Relaxed structures: W(110) on Zr-ended CaZrO3(010) (orthorhombic perovskite structure)

The metal film is strained to fit the substrate, and the learned potential PET-MAD placed it. DFT then relaxed the substrate's upper half and the film's two nearest planes, with the rest of the film rigid.

The substrate's slab alone (16 Ca, 48 O and 16 Zr atoms), relaxed in r2SCAN+rVV10:
80
Lattice="5.5648 5.7553 0 -5.5648 5.7553 0 0 0 34.3211" pbc="T T F"
O -2.242 2.582 5.5
O -0.542 5.46 5.5
O 5.023 5.46 5.5
O -2.242 8.337 5.5
Ca -0.135 3.235 5.663
Ca -2.648 6.112 5.663
Ca 2.917 6.112 5.663
Ca -0.135 8.99 5.663
O 1.04 1.773 7.01
O -3.823 4.65 7.01
O 1.742 4.651 7.01
O 1.04 7.528 7.01
Zr 2.763 2.894 7.43
Zr -5.546 5.772 7.43
Zr 0.019 5.772 7.43
Zr 2.763 8.65 7.43
O -1.039 3.954 7.862
O -1.744 6.832 7.862
O 3.821 6.832 7.862
O -1.04 9.709 7.862
Ca -0.068 2.574 9.476
O 2.183 3.121 9.471
Ca -2.714 5.451 9.476
Ca 2.85 5.451 9.476
O -4.966 5.999 9.471
O 0.599 5.999 9.471
Ca -0.068 8.329 9.476
O 2.183 8.876 9.471
O -1.097 4.028 11
O -1.686 6.906 11
O 3.879 6.906 11
O -1.097 9.783 11
Zr 2.779 2.876 11.458
Zr -5.561 5.753 11.459
Zr 0.003 5.753 11.459
Zr 2.779 8.631 11.458
O 1.095 1.729 11.929
O -3.878 4.607 11.929
O 1.687 4.607 11.929
O 1.096 7.484 11.929
O -2.177 2.635 13.465
Ca 0.076 3.178 13.465
O -0.605 5.513 13.465
O 4.96 5.513 13.465
Ca -2.859 6.055 13.465
Ca 2.706 6.056 13.465
O -2.177 8.391 13.465
Ca 0.076 8.933 13.465
O 1.128 1.696 14.967
O -3.911 4.574 14.966
O 1.654 4.574 14.966
O 1.128 7.452 14.967
Zr -0.002 0.015 15.444
Zr -2.78 2.892 15.444
Zr 2.785 2.892 15.444
Zr -0.002 5.77 15.444
O -1.117 4.049 15.948
O -1.665 6.927 15.947
O 3.899 6.927 15.947
O -1.117 9.805 15.948
O 2.148 3.099 17.46
O -4.93 5.977 17.46
O 0.634 5.977 17.46
O 2.148 8.854 17.46
Ca -0.157 2.624 17.583
Ca -2.625 5.502 17.583
Ca 2.939 5.502 17.583
Ca -0.157 8.379 17.583
O -1.201 4.181 19.013
O -1.581 7.059 19.013
O 3.983 7.059 19.013
O -1.201 9.936 19.013
Zr 2.654 2.866 19.369
Zr -5.436 5.743 19.369
Zr 0.129 5.743 19.369
Zr 2.654 8.621 19.369
O 1.073 1.756 19.832
O -3.855 4.634 19.832
O 1.71 4.634 19.832
O 1.073 7.511 19.832

The strained film alone (36 W atoms), relaxed in r2SCAN+rVV10:
36
Lattice="5.5648 5.7553 0 -5.5648 5.7553 0 0 0 34.3211" pbc="T T F"
W 0.255 0.973 22.18
W -1.6 2.892 22.18
W 1.492 3.531 22.18
W -3.455 4.81 22.18
W -0.363 5.449 22.18
W 2.728 6.089 22.18
W -2.218 7.368 22.18
W 0.873 8.007 22.18
W -0.982 9.926 22.18
W -0.063 3.213 24.33
W 3.028 3.852 24.33
W -1.918 5.131 24.33
W 1.173 5.771 24.33
W 4.265 6.41 24.33
W -3.773 7.05 24.33
W -0.682 7.689 24.33
W 2.41 8.329 24.33
W 0.555 10.247 24.33
W 0.244 0.975 26.562
W -1.611 2.894 26.562
W 1.48 3.533 26.562
W -3.466 4.812 26.562
W -0.375 5.452 26.562
W 2.717 6.091 26.562
W -2.23 7.37 26.562
W 0.862 8.01 26.562
W -0.993 9.928 26.562
W -0.065 3.213 28.798
W 3.026 3.853 28.798
W -1.92 5.132 28.798
W 1.171 5.771 28.798
W 4.263 6.411 28.798
W -3.775 7.05 28.798
W -0.684 7.69 28.798
W 2.408 8.329 28.798
W 0.553 10.248 28.798
